Relaxed structures from a DFT study of these cases:
- an O vacancy with added Cl near the interface of amorphous SiO2 on amorphous InGaZnO4
- an O vacancy near the interface of amorphous SiO2 on amorphous InGaZnO4

They can include metastable forms and reference structures, such as a clean host or a free molecule. Learned potentials proposed many of the starting structures, and made any amorphous part.

A periodic cell (ClGa20In20O149Si35Zn20, net moment 1 μB), relaxed in HSE06:
245
Lattice="11 0 0 0 11 0 0 0 26.3236" pbc="T T T"
Si 9.326 10.02 0.03
O 7.639 9.855 0.119
O 9.788 0.492 0.291
O 6.953 1.754 0.338
O 4.638 3.08 0.386
In 4.703 5.285 0.484
O 1.553 7.595 0.463
Zn 8.965 2.112 0.582
Zn 0.42 5.881 0.557
Ga 6.347 0.086 0.714
O 2.058 2.693 0.852
O 2.21 10.551 0.868
O 9.496 6.044 1.015
O 10.082 9.07 1.145
Cl 6.434 7.447 1.482
Ga 0.998 8.817 1.895
In 8.952 7.615 2.097
In 1.929 1.087 2.248
O 9.022 3.213 2.172
Zn 2.703 3.995 2.279
O 0.904 4.861 2.285
O 6.077 10.754 2.475
O 4.229 5.292 2.647
Zn 4.646 9.376 2.791
Ga 10.608 3.65 2.919
O 2.697 8.478 2.86
O 0.769 10.307 3.143
O 5.998 2.83 3.199
O 10.913 7.569 3.155
O 0.405 2.054 3.33
O 3.541 10.942 3.381
O 3.08 2.537 3.529
Zn 7.852 2.475 3.479
Zn 3.656 6.952 3.686
Ga 5.543 4.522 3.751
O 8.203 8.579 3.767
Zn 7.408 10.315 3.888
In 5.046 1.212 4.036
O 6.995 5.61 4.035
Zn 0.701 5.964 4.039
Ga 2.253 9.877 4.185
O 8.571 0.836 4.277
O 5.103 8.181 4.32
O 10.285 4.536 4.566
In 10.656 0.648 4.684
O 2.413 6.146 4.935
Zn 6.821 7.395 4.92
In 9.946 8.236 4.932
Ga 2.578 2.205 5.269
O 6.14 10.872 5.28
O 1.753 0.572 5.428
O 4.749 4.551 5.441
In 8.341 4.936 5.494
O 7.283 3.12 5.617
O 2.639 9.03 5.732
O 10.644 9.888 5.816
O 4.289 1.888 5.947
O 8.61 6.958 5.92
Zn 5.027 9.305 6.005
O 0.211 6.999 6.121
O 1.871 3.581 6.312
Ga 3.166 4.997 6.282
In 7.947 1.252 6.401
O 10.124 1.862 6.351
Zn 10.863 3.661 6.365
Ga 1.916 7.54 6.534
Ga 5.626 3.486 6.732
O 6.235 7.944 6.986
O 9.458 4.777 7.341
In 1.981 10.487 7.278
O 8.191 10.483 7.434
O 3.02 6.388 7.455
Ga 10.011 6.625 7.536
O 6.136 1.809 7.646
O 4.239 10.139 7.605
Ga 4.507 0.955 7.691
O 6.611 4.89 7.651
Zn 10.05 9.85 7.686
O 4.012 3.897 7.918
Ga 7.536 8.836 7.919
O 2.739 1.275 8.166
O 1.579 8.616 8.19
O 9.236 8.133 8.303
Zn 10.371 1.671 8.389
Zn 5.69 6.603 8.388
O 8.488 2.216 8.476
Ga 2.398 3.036 8.46
O 0.333 10.999 8.519
Ga 7.953 4.013 8.635
O 0.565 3.259 8.768
O 0.371 6.162 8.795
Ga 6.79 1.48 9.434
In 2.292 6.97 9.409
O 4.355 7.63 9.507
O 6.85 9.131 9.618
O 5.007 0.707 9.712
Ga 10.775 4.683 9.666
In 4.751 9.608 9.747
Zn 4.821 4.079 9.838
O 6.616 3.303 9.946
O 8.944 4.883 9.95
Zn 0.92 9.648 10.027
O 3.114 3.011 10.258
O 6.295 6.121 10.427
O 3.485 5.554 10.571
O 2.849 10.115 10.764
O 7.654 0.713 10.853
In 8.336 9.683 10.939
O 10.293 10.331 10.891
In 3.141 1.116 11.013
O 1.385 7.989 11.101
Ga 7.928 5.829 11.231
O 0.53 4.97 11.33
Ga 4.781 6.724 11.311
O 9.769 2.488 11.453
Zn 2.359 4.276 11.522
O 8.971 7.268 11.685
In 7.747 2.636 11.839
Ga 10.581 0.881 11.882
O 1.28 1.573 12.005
O 4.757 8.482 12.051
O 5.722 2.488 12.354
In 0.127 6.902 12.354
Zn 10.572 3.828 12.616
O 7.599 4.619 12.581
In 2.697 8.905 12.732
O 7.581 9.48 12.854
O 3.61 1.125 13.075
O 4.572 5.699 13.062
O 2.197 6.849 13.38
O 9.932 0.034 13.454
Si 5.122 1.526 13.541
O 2.464 4.158 13.453
Zn 8.513 7.885 13.548
Ga 5.756 9.184 13.524
O 10.242 5.488 13.648
O 5.931 0.122 13.664
O 10.408 8.372 13.716
Zn 7.909 0.183 13.841
O 1.374 10.116 13.763
In 5.955 4.211 13.883
Si 3.124 5.611 13.882
In 1.918 2.053 14.008
O 8.24 2.092 14.023
O 10.873 2.687 14.151
Si 10.846 9.86 14.167
O 6.641 7.733 14.387
O 4.077 9.213 14.499
O 5.127 2.528 14.778
Si 9.485 2.548 14.98
Si 9.767 5.45 15.189
O 8.655 6.635 15.399
O 9.111 4.023 15.548
O 6.369 5.278 15.515
O 3.43 5.627 15.466
Si 7.006 6.708 15.603
O 10.391 10.012 15.734
O 2.101 1.98 15.98
O 0.043 5.708 16.125
Si 4.054 9.674 16.066
O 9.749 1.547 16.215
O 5.382 10.573 16.26
O 7.905 10.791 16.388
O 2.754 10.496 16.523
Si 9.513 0.011 16.643
O 4.389 3.709 17.035
Si 3.594 5.087 16.986
O 6.656 7.378 17.023
O 4.225 8.422 17.053
Si 6.523 0.172 17.202
Si 2.465 0.978 17.154
O 6.303 1.76 17.393
O 2.098 4.919 17.596
Si 0.6 5.519 17.614
Si 5.258 7.464 17.834
Si 4.957 2.513 17.928
O 4.453 6.08 17.936
O 3.778 1.409 18.021
O 1.257 0.891 18.227
O 9.88 10.788 18.188
O 0.633 7.004 18.259
O 10.604 4.574 18.473
O 6.532 10.476 18.657
Si 10.896 0.719 19.05
O 10.087 2.102 19.279
O 5.729 8.036 19.276
O 5.366 3.12 19.379
O 2.656 8.148 19.565
Si 10.365 3.612 19.746
Si 1.23 7.393 19.691
Si 5.935 9.553 19.828
O 4.439 9.98 20.303
O 0.215 0.037 20.47
O 3.146 3.962 20.47
O 1.446 6.043 20.54
O 0.229 8.397 20.461
Si 4.736 3.87 20.645
O 0.681 3.538 20.661
O 9.175 4.189 20.698
O 5.233 5.404 20.83
Si 3.379 8.883 20.821
Si 1.806 4.578 21.087
O 6.87 9.644 21.126
Si 0.635 9.728 21.299
O 2.221 9.668 21.629
O 4.063 7.717 21.724
O 5.077 3.055 21.989
Si 4.998 6.442 22.042
Si 8.876 3.976 22.273
O 7.673 2.933 22.424
O 6.465 6.955 22.429
O 6.165 0.774 22.517
Si 6.835 10.315 22.612
O 1.903 4.72 22.688
O 10.877 9.722 22.703
Si 6.233 2.337 22.841
O 8.909 7.955 22.839
O 10.213 3.504 23.036
O 8.392 10.53 23.034
O 8.452 5.355 23.059
Si 7.827 6.843 23.242
O 4.324 5.632 23.299
Si 9.473 9.388 23.374
O 6.074 9.411 23.681
Si 2.849 5.234 23.87
O 5.963 2.609 24.401
O 2.263 6.604 24.528
Si 10.607 3.591 24.61
O 7.504 6.934 24.848
O 0.81 2.557 24.89
O 2.936 3.997 24.939
O 2.735 9.313 25.031
O 9.719 9.315 24.956
O 2.993 1.128 25.218
O 10.864 5.098 25.166
O 9.192 3.266 25.382
In 6.045 8.489 25.445
Si 2.299 2.587 25.568
Si 2.685 7.771 25.581
In 8.54 5.252 25.745
Si 3.177 10.644 25.892
Si 6.043 2.94 25.975
O 4.254 7.443 25.97
O 6.682 4.444 26.213
O 4.797 10.385 26.249

A periodic cell (ClGa20In20O149Si35Zn20, charge -1), relaxed in HSE06:
245
Lattice="11 0 0 0 11 0 0 0 26.3236" pbc="T T T"
Si 9.289 10.023 0.043
O 7.602 9.848 0.117
O 9.728 0.494 0.338
O 6.868 1.738 0.332
O 1.557 7.605 0.433
In 4.447 5.353 0.501
Zn 8.889 2.112 0.563
Zn 0.399 5.896 0.568
Ga 6.273 0.068 0.703
O 2.174 2.693 0.921
O 2.139 10.486 0.882
O 9.435 6.02 1.026
O 10.074 9.071 1.137
Cl 6.419 7.453 1.49
Ga 1.045 8.924 1.791
In 8.946 7.617 2.103
In 1.909 1.117 2.246
O 8.973 3.235 2.16
Zn 2.716 4.069 2.28
O 0.861 4.874 2.305
O 6.029 10.773 2.481
Zn 4.6 9.393 2.772
Ga 10.564 3.668 2.909
O 4.163 5.366 2.873
O 2.672 8.506 2.87
O 0.735 10.336 3.143
O 5.946 2.873 3.217
O 10.868 7.573 3.177
O 0.367 2.077 3.329
Zn 7.798 2.498 3.45
O 3.497 10.969 3.391
O 3.053 2.573 3.571
Ga 5.508 4.566 3.813
Zn 3.619 7.006 3.758
O 8.17 8.597 3.773
Zn 7.376 10.336 3.864
In 4.994 1.249 4.045
Zn 0.684 5.982 4.01
O 6.979 5.635 4.078
Ga 2.208 9.89 4.184
O 8.531 0.869 4.257
O 5.079 8.255 4.356
O 10.252 4.547 4.579
In 10.615 0.669 4.667
Zn 6.796 7.428 4.912
In 9.918 8.242 4.934
O 2.344 6.196 5.011
Ga 2.535 2.222 5.286
O 6.145 10.938 5.292
O 1.697 0.596 5.452
O 4.734 4.571 5.523
In 8.325 4.958 5.513
O 7.248 3.151 5.655
O 2.564 9.056 5.746
O 10.553 9.924 5.815
O 4.236 1.882 5.979
O 8.576 6.985 5.964
Zn 5.035 9.358 6.014
O 0.162 7.05 6.18
O 10.075 1.88 6.349
Ga 3.131 5.011 6.307
In 7.889 1.252 6.372
O 1.84 3.59 6.359
Zn 10.827 3.675 6.351
Ga 1.886 7.541 6.545
Ga 5.612 3.507 6.78
O 6.203 7.97 7.008
In 1.942 10.503 7.283
O 9.434 4.795 7.373
O 2.995 6.398 7.49
O 8.126 10.524 7.494
Ga 9.968 6.657 7.566
O 4.218 10.155 7.606
Ga 4.472 0.973 7.704
O 6.103 1.824 7.663
O 6.583 4.91 7.708
Zn 9.993 9.886 7.681
Ga 7.504 8.85 7.941
O 3.986 3.894 7.964
O 2.709 1.267 8.228
O 1.576 8.639 8.23
O 9.204 8.168 8.349
Zn 10.338 1.688 8.373
Zn 5.661 6.613 8.39
O 0.29 0.012 8.523
O 8.461 2.229 8.492
Ga 2.369 3.039 8.478
Ga 7.939 4.024 8.654
O 0.541 3.259 8.802
O 0.334 6.189 8.831
Ga 6.787 1.478 9.43
In 2.273 6.973 9.427
O 4.341 7.631 9.523
O 6.82 9.122 9.646
O 4.997 0.707 9.726
Ga 10.756 4.692 9.675
In 4.727 9.613 9.735
Zn 4.805 4.074 9.853
O 6.601 3.299 9.97
O 8.929 4.872 9.985
Zn 0.896 9.636 10.009
O 3.093 3.015 10.285
O 6.288 6.124 10.455
O 3.467 5.561 10.592
O 2.833 10.109 10.771
O 7.644 0.71 10.858
In 8.323 9.684 10.934
O 10.286 10.314 10.914
In 3.121 1.111 11.002
O 1.37 7.991 11.12
O 0.517 4.968 11.343
Ga 7.915 5.827 11.255
Ga 4.771 6.728 11.316
O 9.759 2.473 11.473
Zn 2.344 4.279 11.537
O 8.968 7.261 11.702
In 7.737 2.634 11.835
Ga 10.573 0.867 11.892
O 1.268 1.561 12.021
O 4.746 8.479 12.06
O 5.718 2.482 12.366
In 0.118 6.897 12.361
Zn 10.566 3.818 12.621
O 7.594 4.609 12.601
In 2.687 8.907 12.721
O 7.579 9.483 12.86
O 3.602 1.112 13.07
O 4.565 5.69 13.067
O 2.189 6.845 13.384
O 9.932 0.029 13.476
Si 5.11 1.514 13.541
O 2.457 4.153 13.469
Ga 5.752 9.18 13.518
Zn 8.513 7.891 13.551
O 5.926 0.116 13.676
O 10.234 5.479 13.653
O 10.408 8.368 13.737
O 1.377 10.113 13.775
Zn 7.907 0.18 13.854
In 5.939 4.196 13.881
Si 3.117 5.61 13.882
In 1.915 2.041 14.016
O 8.237 2.088 14.039
O 10.873 2.689 14.165
Si 10.852 9.856 14.181
O 6.636 7.713 14.367
O 4.072 9.218 14.491
O 5.103 2.514 14.779
Si 9.483 2.546 14.991
Si 9.764 5.445 15.194
O 8.652 6.63 15.401
O 6.372 5.261 15.51
O 3.43 5.642 15.464
O 9.109 4.02 15.562
Si 7.002 6.694 15.586
O 10.422 10.013 15.754
O 2.084 1.961 15.993
O 0.044 5.707 16.122
Si 4.055 9.655 16.061
O 9.756 1.55 16.229
O 5.405 10.516 16.273
O 7.929 10.776 16.368
O 2.775 10.495 16.537
Si 9.533 0.012 16.651
O 4.388 3.697 16.988
Si 3.598 5.076 16.971
O 6.645 7.373 16.998
O 4.196 8.377 17.016
Si 6.547 0.153 17.186
Si 2.476 0.973 17.171
O 6.315 1.741 17.336
O 2.105 4.897 17.579
Si 0.615 5.516 17.606
Si 5.246 7.449 17.808
Si 4.985 2.516 17.883
O 4.46 6.056 17.931
O 3.8 1.421 18.016
O 0.67 7.009 18.231
O 9.887 10.794 18.198
O 1.282 0.865 18.259
O 10.629 4.568 18.468
O 6.591 10.485 18.651
Si 10.912 0.705 19.077
O 5.725 8.045 19.23
O 10.123 2.099 19.306
O 5.453 3.166 19.292
O 2.699 8.174 19.527
Si 1.293 7.382 19.66
Si 10.451 3.608 19.756
Si 5.963 9.547 19.798
O 4.474 10.018 20.25
O 1.56 6.008 20.446
O 3.273 3.94 20.478
O 0.287 8.352 20.465
O 0.204 10.992 20.487
O 0.818 3.496 20.587
Si 4.87 3.913 20.586
O 5.317 5.464 20.745
O 9.342 4.232 20.761
Si 3.425 8.914 20.781
Si 1.913 4.558 21.044
O 6.896 9.546 21.094
Si 0.669 9.69 21.308
O 2.264 9.678 21.598
O 4.155 7.767 21.664
O 5.323 3.107 21.894
Si 5.072 6.477 21.983
O 7.912 2.787 22.34
Si 9.032 3.935 22.327
O 6.258 0.736 22.354
O 6.538 6.954 22.418
O 1.947 4.749 22.631
Si 6.89 10.268 22.558
Si 6.429 2.285 22.713
O 10.935 9.636 22.721
O 8.975 7.866 22.907
O 8.456 10.458 22.945
O 10.359 3.521 23.123
O 8.441 5.261 23.091
O 4.363 5.667 23.2
Si 7.866 6.765 23.28
Si 9.514 9.328 23.379
O 6.12 9.443 23.68
Si 2.901 5.265 23.81
O 6.189 2.534 24.268
O 2.294 6.634 24.445
Si 10.778 3.648 24.71
O 3.072 4.054 24.853
O 7.481 6.859 24.871
O 1.019 2.693 25.027
O 2.657 9.306 24.983
O 9.706 9.344 24.964
O 2.863 1.01 25.159
O 10.945 5.183 25.18
In 6.049 8.47 25.427
O 9.314 3.307 25.451
Si 2.674 7.772 25.53
Si 2.64 2.604 25.645
Si 5.93 2.821 25.824
In 8.39 5.143 25.856
O 4.249 7.509 25.908
Si 3.108 10.597 25.877
O 4.41 2.598 26.233
O 6.484 4.318 26.198
O 4.726 10.337 26.279
